Relaxed crystal structures

Mg3Be2SiON4 (P3m1), relaxed in r2SCAN:
{"group": "P3m1", "cell": {"a": 2.894, "c": 12.361}, "sites": [["O", "1a", 0, 0, 0], ["Mg", "1b", "1/3", "2/3", 0.0994], ["N", "1c", "2/3", "1/3", 0.2131], ["Be", "1a", 0, 0, 0.2519], ["Be", "1c", "2/3", "1/3", 0.3579], ["N", "1a", 0, 0, 0.3965], ["Mg", "1b", "1/3", "2/3", 0.5103], ["N", "1c", "2/3", "1/3", 0.6236], ["Si", "1a", 0, 0, 0.7057], ["N", "1b", "1/3", "2/3", 0.7879], ["Mg", "1c", "2/3", "1/3", 0.9009]]}

MgCN2 (I-42d), relaxed in r2SCAN:
{"group": "I-42d", "cell": {"a": 4.465, "c": 6.112}, "sites": [["C", "4a", 0, 0, 0], ["Mg", "4b", 0, 0, 0.5], ["N", "8d", 0.1486, 0.25, 0.125]]}

Mg3Be4ON4 (R-3m), relaxed in r2SCAN:
{"group": "R-3m", "cell": {"a": 2.945, "c": 37.647}, "sites": [["O", "3a", 0, 0, 0], ["Mg", "3b", 0, 0, 0.5], ["Mg", "6c", 0, 0, 0.3658], ["Be", "6c", 0, 0, 0.0824], ["Be", "6c", 0, 0, 0.2167], ["N", "6c", 0, 0, 0.1294], ["N", "6c", 0, 0, 0.2637]]}

Mg4GeSiO8 (F-43m), relaxed in r2SCAN:
{"group": "F-43m", "cell": {"a": 8.158}, "sites": [["Si", "4a", 0, 0, 0], ["Ge", "4c", 0.25, 0.25, 0.25], ["Mg", "16e", 0.6251, 0.6251, 0.6251], ["O", "16e", 0.8816, 0.8816, 0.8816], ["O", "16e", 0.3754, 0.3754, 0.3754]]}

Mg8GeSi3O16 (P-4m2), relaxed in r2SCAN:
{"group": "P-4m2", "cell": {"a": 5.734, "c": 8.11}, "sites": [["Ge", "1a", 0, 0, 0], ["Si", "1c", 0.5, 0.5, 0.5], ["Si", "2g", 0, 0.5, 0.2501], ["Mg", "4j", 0.2521, 0, 0.3775], ["Mg", "4k", 0.7477, 0.5, 0.8725], ["O", "4j", 0.2517, 0, 0.1271], ["O", "4k", 0.7373, 0.5, 0.6176], ["O", "4j", 0.7381, 0, 0.6318], ["O", "4k", 0.2369, 0.5, 0.1306]]}

Mg8GeSi3O16 (Pm), relaxed in r2SCAN:
{"group": "Pm", "cell": {"a": 10.216, "b": 5.986, "c": 4.792, "beta": 89.95}, "sites": [["Mg", "2c", 0, 0.2505, 0], ["Mg", "2c", 0.5023, 0.2527, 0.5051], ["Mg", "1a", 0.2217, 0, 0.4945], ["Mg", "1b", 0.2755, 0.5, 0.994], ["Mg", "1b", 0.7783, 0.5, 0.5101], ["Mg", "1a", 0.7258, 0, 0.011], ["Ge", "1a", 0.4059, 0, 0.937], ["Si", "1b", 0.0933, 0.5, 0.4259], ["Si", "1b", 0.5951, 0.5, 0.0755], ["Si", "1a", 0.907, 0, 0.5751], ["O", "1a", 0.0536, 0, 0.7236], ["O", "1b", 0.4479, 0.5, 0.2211], ["O", "1b", 0.9466, 0.5, 0.2775], ["O", "1a", 0.5618, 0, 0.7707], ["O", "1a", 0.408, 0, 0.296], ["O", "1b", 0.0895, 0.5, 0.7636], ["O", "1b", 0.5937, 0.5, 0.7374], ["O", "1a", 0.9093, 0, 0.2369], ["O", "2c", 0.1622, 0.2829, 0.2758], ["O", "2c", 0.3339, 0.2295, 0.7674], ["O", "2c", 0.8383, 0.2172, 0.7239], ["O", "2c", 0.6637, 0.2828, 0.2241]]}

Mg8GeSi3O16 (Cm), relaxed in r2SCAN:
{"group": "Im", "cell": {"a": 8.283, "b": 5.73, "c": 11.523, "beta": 90.18}, "sites": [["Mg", "2a", 0, 0, 0], ["Mg", "2a", -0.0047, 0, 0.4997], ["Mg", "2a", 0.9704, 0, 0.2514], ["Mg", "2a", 0.0249, 0, 0.752], ["Mg", "4b", 0.2458, 0.2519, 0.1288], ["Mg", "4b", 0.2488, 0.2493, 0.372], ["Ge", "2a", 0.6157, 0, 0.1189], ["Si", "2a", 0.6152, 0, 0.383], ["Si", "2a", 0.3805, 0, 0.6208], ["Si", "2a", 0.3807, 0, 0.8805], ["O", "2a", 0.2147, 0, 0.2503], ["O", "2a", 0.7779, 0, 0.7514], ["O", "2a", 0.7217, 0, 0.2577], ["O", "2a", 0.2812, 0, 0.7506], ["O", "2a", 0.2541, 0, 0.9904], ["O", "2a", 0.2527, 0, 0.5113], ["O", "2a", 0.7403, 0, 0.4934], ["O", "2a", 0.7508, 0, 0.002], ["O", "4b", 0.989, 0.2608, 0.1237], ["O", "4b", 0.9905, 0.2621, 0.3789], ["O", "4b", -0.0017, 0.2476, 0.6245], ["O", "4b", 0.0058, 0.2622, 0.8781]]}
